Relaxed structures from a DFT study of Rh(CH2CHCH2)2 adsorbed on Si-terminated MnP-type RhSi(011) (axes b < a < c)

They can include metastable forms and reference structures, such as a clean host or a free molecule. Learned potentials proposed many of the starting structures, and made any amorphous part.

A slab (C6H10Rh49Si48), relaxed in rev-vdW-DF2 with the first 48 atoms held:
113
Lattice="13.2151 0 0 -5.5688 11.9845 0 0 0 25" pbc="T T F"
Si 12.645 1.027 6
Si 5.431 1.414 6
Si 7.949 4.023 6
Si 0.735 4.41 6
Si 3.253 7.019 6
Si 9.255 7.406 6
Si -1.443 10.016 6
Si 4.559 10.403 6
Rh 10.353 0.718 6.726
Rh 1.421 2.201 6.726
Rh 5.657 3.714 6.726
Rh 9.94 5.197 6.726
Rh 0.961 6.71 6.726
Rh 5.244 8.194 6.726
Rh -3.735 9.707 6.726
Rh 0.548 11.19 6.726
Rh 3.475 0.243 6.992
Rh 7.711 1.756 6.992
Rh -1.221 3.239 6.992
Rh 3.015 4.752 6.992
Rh 7.298 6.235 6.992
Rh -1.681 7.748 6.992
Rh 2.602 9.231 6.992
Rh 6.838 10.744 6.992
Si 3.701 2.543 7.718
Si 9.702 2.93 7.718
Si -0.995 5.539 7.718
Si 5.006 5.926 7.718
Si 7.524 8.535 7.718
Si 0.31 8.922 7.718
Si 2.828 11.531 7.718
Si -4.386 11.918 7.718
Si 0.161 2.173 8.795
Si 6.162 2.559 8.795
Si 8.68 5.169 8.795
Si 1.466 5.556 8.795
Si 3.984 8.165 8.795
Si -3.23 8.552 8.795
Si -0.712 11.161 8.795
Si 5.289 11.548 8.795
Rh 6.848 0.35 9.521
Rh 11.084 1.863 9.521
Rh 2.152 3.346 9.521
Rh 6.388 4.859 9.521
Rh -2.544 6.343 9.521
Rh 1.692 7.856 9.521
Rh 5.975 9.339 9.521
Rh -3.004 10.852 9.521
Rh 4.228 1.393 9.722
Rh 8.422 2.904 9.714
Rh -0.456 4.393 9.677
Rh 3.742 5.92 9.728
Rh 8.056 7.39 9.731
Rh -0.954 8.901 9.733
Rh 3.353 10.388 9.738
Rh 7.573 11.92 9.743
Si 10.433 4.109 10.392
Si 9.129 0.711 10.513
Si 1.937 1.091 10.491
Si 4.415 3.704 10.476
Si -0.263 6.675 10.518
Si 5.761 7.071 10.472
Si 8.26 9.696 10.482
Si 1.055 10.065 10.483
Si 5.625 0.447 11.674
Si 11.652 0.789 11.7
Si 0.981 3.435 11.656
Si 6.981 3.753 11.668
Si 9.499 6.401 11.745
Si 2.289 6.762 11.669
Si 4.735 9.456 11.675
Si -2.371 9.762 11.676
Rh -1.379 3.119 12.014
Rh 3.296 0.174 12.226
Rh 3.021 4.568 12.24
Rh 7.146 6.131 12.235
Rh 7.733 1.555 12.269
Rh -1.671 7.535 12.263
Rh 2.432 9.134 12.259
Rh 6.848 10.562 12.256
Rh 9.215 4.099 12.356
Rh 0.688 1.201 12.496
Rh 4.995 2.606 12.46
Rh 4.544 7.149 12.483
Rh 8.854 8.618 12.494
Rh -0.151 10.144 12.501
Rh 4.159 11.633 12.516
Rh 0.311 5.576 12.566
Si 6.548 8.318 13.009
Si -4.146 10.96 13.048
Si 5.223 4.919 13.051
Si 0.525 7.897 13.084
Si 1.854 11.325 13.07
Si 10.032 2.025 13.301
Si -1.982 5.19 13.305
Si 2.725 2.322 13.352
Rh -0.033 3.369 14.269
C 10.54 2.281 15.142
C 10.884 4.859 15.165
C 2.638 2.358 15.287
C 11.467 3.469 15.432
H 9.804 4.917 15.402
H 1.821 5.015 15.438
H 11.004 1.34 15.488
H 2.772 1.31 15.597
H 3.521 2.928 15.628
H 9.607 2.402 15.733
C 1.364 2.933 15.847
C 1.085 4.312 15.841
H -1.807 5.626 15.757
H 0.814 2.289 16.546
H -1.381 3.388 16.472
H 0.39 4.735 16.571

A slab (C6H10Rh49Si48), relaxed in rev-vdW-DF2 with the first 48 atoms held:
113
Lattice="13.2151 0 0 -5.5688 11.9845 0 0 0 25" pbc="T T F"
Si 12.645 1.027 6
Si 5.431 1.414 6
Si 7.949 4.023 6
Si 0.735 4.41 6
Si 3.253 7.019 6
Si 9.255 7.406 6
Si -1.443 10.016 6
Si 4.559 10.403 6
Rh 10.353 0.718 6.726
Rh 1.421 2.201 6.726
Rh 5.657 3.714 6.726
Rh 9.94 5.197 6.726
Rh 0.961 6.71 6.726
Rh 5.244 8.194 6.726
Rh -3.735 9.707 6.726
Rh 0.548 11.19 6.726
Rh 3.475 0.243 6.992
Rh 7.711 1.756 6.992
Rh -1.221 3.239 6.992
Rh 3.015 4.752 6.992
Rh 7.298 6.235 6.992
Rh -1.681 7.748 6.992
Rh 2.602 9.231 6.992
Rh 6.838 10.744 6.992
Si 3.701 2.543 7.718
Si 9.702 2.93 7.718
Si -0.995 5.539 7.718
Si 5.006 5.926 7.718
Si 7.524 8.535 7.718
Si 0.31 8.922 7.718
Si 2.828 11.531 7.718
Si -4.386 11.918 7.718
Si 0.161 2.173 8.795
Si 6.162 2.559 8.795
Si 8.68 5.169 8.795
Si 1.466 5.556 8.795
Si 3.984 8.165 8.795
Si -3.23 8.552 8.795
Si -0.712 11.161 8.795
Si 5.289 11.548 8.795
Rh 6.848 0.35 9.521
Rh 11.084 1.863 9.521
Rh 2.152 3.346 9.521
Rh 6.388 4.859 9.521
Rh -2.544 6.343 9.521
Rh 1.692 7.856 9.521
Rh 5.975 9.339 9.521
Rh -3.004 10.852 9.521
Rh 4.223 1.392 9.735
Rh 8.449 2.927 9.742
Rh -0.476 4.387 9.723
Rh 3.742 5.914 9.724
Rh 8.056 7.383 9.723
Rh -0.951 8.914 9.749
Rh 3.36 10.383 9.73
Rh 7.565 11.911 9.715
Si 8.242 9.705 10.449
Si 9.135 0.703 10.479
Si 1.928 1.074 10.482
Si 4.428 3.701 10.47
Si 10.456 4.083 10.508
Si -0.29 6.701 10.477
Si 5.759 7.094 10.466
Si 1.073 10.067 10.472
Si 9.475 6.395 11.646
Si 5.613 0.453 11.664
Si 11.708 0.783 11.664
Si 0.905 3.435 11.651
Si 7.012 3.766 11.659
Si 2.31 6.772 11.668
Si 4.802 9.403 11.737
Si -2.375 9.786 11.659
Rh -1.397 3.155 12.236
Rh 3.002 4.557 12.237
Rh 7.168 6.135 12.209
Rh 6.846 10.558 12.217
Rh 3.313 0.155 12.267
Rh 7.717 1.556 12.252
Rh -1.735 7.543 12.265
Rh 2.456 9.132 12.25
Rh 0.293 5.607 12.44
Rh 8.846 8.642 12.449
Rh 0.718 1.158 12.502
Rh 5.014 2.631 12.493
Rh 9.219 4.147 12.52
Rh 4.548 7.131 12.453
Rh -0.145 10.139 12.486
Rh 4.159 11.609 12.494
Si 2.708 2.333 13.042
Si 5.234 4.943 12.994
Si 0.525 7.909 13.015
Si 1.856 11.307 13.023
Si 9.948 1.939 13.069
Si -4.173 10.914 13.056
Si 6.593 8.289 13.298
Si -1.919 5.249 13.419
Rh 9.189 6.57 14.187
H -1.781 8.101 14.883
H 6.831 5.322 15.018
C 6.62 8.163 15.215
C -1.639 5.326 15.337
H -0.59 5.606 15.539
C 7.659 5.802 15.536
C -2.61 7.697 15.463
H 5.62 7.845 15.563
H 6.806 9.171 15.616
C 7.684 7.202 15.701
H -1.823 4.33 15.763
C -2.635 6.336 15.826
H -3.147 8.437 16.058
H 8.166 5.16 16.26
H 8.285 7.585 16.531
H 9.992 6.053 16.707

A slab (C6H10Rh49Si48), relaxed in rev-vdW-DF2 with the first 48 atoms held:
113
Lattice="13.2151 0 0 -5.5688 11.9845 0 0 0 25" pbc="T T F"
Si 12.645 1.027 6
Si 5.431 1.414 6
Si 7.949 4.023 6
Si 0.735 4.41 6
Si 3.253 7.019 6
Si 9.255 7.406 6
Si -1.443 10.016 6
Si 4.559 10.403 6
Rh 10.353 0.718 6.726
Rh 1.421 2.201 6.726
Rh 5.657 3.714 6.726
Rh 9.94 5.197 6.726
Rh 0.961 6.71 6.726
Rh 5.244 8.194 6.726
Rh -3.735 9.707 6.726
Rh 0.548 11.19 6.726
Rh 3.475 0.243 6.992
Rh 7.711 1.756 6.992
Rh -1.221 3.239 6.992
Rh 3.015 4.752 6.992
Rh 7.298 6.235 6.992
Rh -1.681 7.748 6.992
Rh 2.602 9.231 6.992
Rh 6.838 10.744 6.992
Si 3.701 2.543 7.718
Si 9.702 2.93 7.718
Si -0.995 5.539 7.718
Si 5.006 5.926 7.718
Si 7.524 8.535 7.718
Si 0.31 8.922 7.718
Si 2.828 11.531 7.718
Si -4.386 11.918 7.718
Si 0.161 2.173 8.795
Si 6.162 2.559 8.795
Si 8.68 5.169 8.795
Si 1.466 5.556 8.795
Si 3.984 8.165 8.795
Si -3.23 8.552 8.795
Si -0.712 11.161 8.795
Si 5.289 11.548 8.795
Rh 6.848 0.35 9.521
Rh 11.084 1.863 9.521
Rh 2.152 3.346 9.521
Rh 6.388 4.859 9.521
Rh -2.544 6.343 9.521
Rh 1.692 7.856 9.521
Rh 5.975 9.339 9.521
Rh -3.004 10.852 9.521
Rh 4.229 1.395 9.733
Rh 8.439 2.922 9.732
Rh -0.471 4.389 9.733
Rh 3.741 5.924 9.722
Rh 8.044 7.384 9.736
Rh -0.951 8.915 9.731
Rh 3.351 10.383 9.733
Rh 7.574 11.914 9.739
Si 4.438 3.723 10.441
Si 9.126 0.71 10.478
Si 1.939 1.079 10.51
Si 10.448 4.079 10.478
Si -0.273 6.704 10.467
Si 5.764 7.062 10.479
Si 8.254 9.698 10.485
Si 1.058 10.068 10.482
Si 2.307 6.781 11.641
Si 5.604 0.435 11.654
Si 11.719 0.795 11.671
Si 0.944 3.433 11.679
Si 6.963 3.793 11.68
Si 9.414 6.45 11.668
Si 4.749 9.454 11.668
Si -2.392 9.789 11.668
Rh 3.017 4.577 12.182
Rh -1.692 7.568 12.25
Rh 3.3 0.152 12.286
Rh 7.705 1.573 12.251
Rh -1.379 3.163 12.262
Rh 7.117 6.14 12.284
Rh 2.444 9.15 12.261
Rh 6.842 10.569 12.268
Rh 4.974 2.591 12.395
Rh 0.729 1.181 12.531
Rh 9.22 4.154 12.491
Rh 0.306 5.625 12.477
Rh 4.533 7.152 12.465
Rh 8.832 8.627 12.504
Rh -0.156 10.143 12.504
Rh 4.143 11.627 12.497
Si 9.935 1.949 13.032
Si -1.998 5.336 13.03
Si 0.54 7.927 13.031
Si 1.84 11.329 13.044
Si 6.527 8.32 13.053
Si -4.148 10.931 13.068
Si 2.736 2.337 13.21
Si 5.197 4.92 13.172
Rh 3.903 3.694 14.819
H 1.129 4.042 14.826
H 2.624 6.139 14.834
H 6.706 3.356 14.891
H 5.207 1.258 14.951
C 1.786 3.657 15.611
C 6.024 3.782 15.633
C 4.644 1.766 15.736
C 3.165 5.675 15.66
H 1.436 2.748 16.105
H 6.357 4.715 16.091
H 3.895 6.308 16.17
H 3.903 1.154 16.256
C 2.614 4.562 16.329
C 5.18 2.909 16.373
H 2.931 4.319 17.347
H 4.851 3.188 17.377

A slab (C6H10Rh49Si48), relaxed in rev-vdW-DF2 with the first 48 atoms held:
113
Lattice="13.2151 0 0 -5.5688 11.9845 0 0 0 25" pbc="T T F"
Si 12.645 1.027 6
Si 5.431 1.414 6
Si 7.949 4.023 6
Si 0.735 4.41 6
Si 3.253 7.019 6
Si 9.255 7.406 6
Si -1.443 10.016 6
Si 4.559 10.403 6
Rh 10.353 0.718 6.726
Rh 1.421 2.201 6.726
Rh 5.657 3.714 6.726
Rh 9.94 5.197 6.726
Rh 0.961 6.71 6.726
Rh 5.244 8.194 6.726
Rh -3.735 9.707 6.726
Rh 0.548 11.19 6.726
Rh 3.475 0.243 6.992
Rh 7.711 1.756 6.992
Rh -1.221 3.239 6.992
Rh 3.015 4.752 6.992
Rh 7.298 6.235 6.992
Rh -1.681 7.748 6.992
Rh 2.602 9.231 6.992
Rh 6.838 10.744 6.992
Si 3.701 2.543 7.718
Si 9.702 2.93 7.718
Si -0.995 5.539 7.718
Si 5.006 5.926 7.718
Si 7.524 8.535 7.718
Si 0.31 8.922 7.718
Si 2.828 11.531 7.718
Si -4.386 11.918 7.718
Si 0.161 2.173 8.795
Si 6.162 2.559 8.795
Si 8.68 5.169 8.795
Si 1.466 5.556 8.795
Si 3.984 8.165 8.795
Si -3.23 8.552 8.795
Si -0.712 11.161 8.795
Si 5.289 11.548 8.795
Rh 6.848 0.35 9.521
Rh 11.084 1.863 9.521
Rh 2.152 3.346 9.521
Rh 6.388 4.859 9.521
Rh -2.544 6.343 9.521
Rh 1.692 7.856 9.521
Rh 5.975 9.339 9.521
Rh -3.004 10.852 9.521
Rh 4.232 1.396 9.735
Rh 8.439 2.915 9.736
Rh -0.471 4.394 9.738
Rh 3.74 5.925 9.734
Rh 8.053 7.402 9.742
Rh -0.975 8.896 9.698
Rh 3.371 10.389 9.694
Rh 7.562 11.909 9.729
Si 1.096 10.07 10.364
Si 9.11 0.7 10.516
Si 1.938 1.073 10.48
Si 4.42 3.713 10.481
Si 10.448 4.074 10.486
Si -0.257 6.704 10.5
Si 5.746 7.086 10.477
Si 8.241 9.706 10.514
Si -2.474 9.79 11.618
Si 5.66 0.453 11.69
Si 11.663 0.769 11.681
Si 0.904 3.472 11.688
Si 7.013 3.78 11.669
Si 9.429 6.441 11.654
Si 2.256 6.834 11.747
Si 4.739 9.477 11.669
Rh 2.415 9.184 12.14
Rh 3.336 0.155 12.234
Rh 7.126 6.175 12.249
Rh -1.714 7.552 12.241
Rh 6.85 10.557 12.249
Rh 7.693 1.574 12.272
Rh -1.395 3.152 12.259
Rh 2.994 4.586 12.257
Rh -0.203 10.112 12.255
Rh 0.698 1.136 12.447
Rh 5.01 2.653 12.496
Rh 9.233 4.167 12.508
Rh 0.314 5.669 12.517
Rh 4.525 7.184 12.491
Rh 8.866 8.628 12.526
Rh 4.083 11.611 12.536
Si 2.703 2.308 13.015
Si 5.224 4.96 13.021
Si 9.901 1.929 13.078
Si -1.982 5.339 13.067
Si 6.535 8.353 13.069
Si 0.509 8.044 13.284
Si 1.707 11.228 13.303
Si -4.186 10.989 13.45
Rh -2.103 9.732 14.075
C 0.772 11.092 14.998
H 5.838 0.08 15.138
C 0.391 8.537 15.132
C -0.238 9.94 15.223
C -4.419 11.069 15.369
H 9.275 8.327 15.567
H 1.406 8.528 15.579
H 7.853 10.563 15.634
H 1.104 0.129 15.709
H -0.219 7.79 15.664
C -3.078 8.945 15.835
H 1.546 11.018 15.793
C -3.193 10.352 15.856
H -0.656 10.083 16.234
H -2.335 8.45 16.465
H -2.497 10.932 16.47

A slab (C6H10Rh49Si48), relaxed in rev-vdW-DF2 with the first 48 atoms held:
113
Lattice="13.2151 0 0 -5.5688 11.9845 0 0 0 25" pbc="T T F"
Si 12.645 1.027 6
Si 5.431 1.414 6
Si 7.949 4.023 6
Si 0.735 4.41 6
Si 3.253 7.019 6
Si 9.255 7.406 6
Si -1.443 10.016 6
Si 4.559 10.403 6
Rh 10.353 0.718 6.726
Rh 1.421 2.201 6.726
Rh 5.657 3.714 6.726
Rh 9.94 5.197 6.726
Rh 0.961 6.71 6.726
Rh 5.244 8.194 6.726
Rh -3.735 9.707 6.726
Rh 0.548 11.19 6.726
Rh 3.475 0.243 6.992
Rh 7.711 1.756 6.992
Rh -1.221 3.239 6.992
Rh 3.015 4.752 6.992
Rh 7.298 6.235 6.992
Rh -1.681 7.748 6.992
Rh 2.602 9.231 6.992
Rh 6.838 10.744 6.992
Si 3.701 2.543 7.718
Si 9.702 2.93 7.718
Si -0.995 5.539 7.718
Si 5.006 5.926 7.718
Si 7.524 8.535 7.718
Si 0.31 8.922 7.718
Si 2.828 11.531 7.718
Si -4.386 11.918 7.718
Si 0.161 2.173 8.795
Si 6.162 2.559 8.795
Si 8.68 5.169 8.795
Si 1.466 5.556 8.795
Si 3.984 8.165 8.795
Si -3.23 8.552 8.795
Si -0.712 11.161 8.795
Si 5.289 11.548 8.795
Rh 6.848 0.35 9.521
Rh 11.084 1.863 9.521
Rh 2.152 3.346 9.521
Rh 6.388 4.859 9.521
Rh -2.544 6.343 9.521
Rh 1.692 7.856 9.521
Rh 5.975 9.339 9.521
Rh -3.004 10.852 9.521
Rh 4.23 1.396 9.71
Rh 8.443 2.923 9.739
Rh -0.479 4.37 9.71
Rh 3.743 5.925 9.73
Rh -0.955 8.929 9.681
Rh 3.343 10.376 9.732
Rh 7.562 11.908 9.725
Rh 8.058 7.399 9.751
Si -0.239 6.702 10.39
Si 9.121 0.702 10.486
Si 1.933 1.077 10.452
Si 4.423 3.707 10.475
Si 10.448 4.081 10.503
Si 5.748 7.081 10.485
Si 8.256 9.704 10.496
Si 1.036 10.06 10.515
Si 5.612 0.439 11.669
Si 11.685 0.776 11.675
Si 0.9 3.414 11.66
Si 7.012 3.782 11.675
Si 9.453 6.392 11.693
Si 2.236 6.82 11.75
Si 4.723 9.452 11.677
Si -2.44 9.828 11.68
Rh -1.722 7.557 12.023
Rh 3.316 0.186 12.189
Rh -1.411 3.161 12.242
Rh 2.984 4.569 12.234
Rh 6.865 10.542 12.247
Rh 7.7 1.561 12.265
Rh 0.271 5.583 12.345
Rh 7.125 6.161 12.259
Rh 2.406 9.152 12.261
Rh 0.697 1.13 12.437
Rh 5.004 2.641 12.491
Rh 9.233 4.17 12.509
Rh 4.517 7.164 12.496
Rh 8.879 8.592 12.511
Rh -0.223 10.109 12.538
Rh 4.131 11.622 12.506
Si 2.693 2.314 13.041
Si 5.218 4.948 13.015
Si 9.934 1.952 13.073
Si 6.546 8.34 13.059
Si 1.802 11.288 13.074
Si -1.944 5.415 13.284
Si 0.387 7.878 13.295
Si -4.136 10.953 13.326
Rh -2.312 8.559 14.377
C -1.784 5.799 15.165
C 0.249 7.433 15.157
C -3.822 11.065 15.226
H 2.282 0.03 15.37
H 0.873 6.546 15.389
C -1.224 7.185 15.48
H -1.121 5.012 15.584
H 10.442 5.665 15.633
H 0.638 8.279 15.746
H 8.532 8.49 15.684
H -4.823 11.171 15.686
C -3.066 9.924 15.855
C -3.652 8.654 16.019
H -1.419 7.432 16.537
H -2.216 10.203 16.489
H -3.328 7.994 16.827
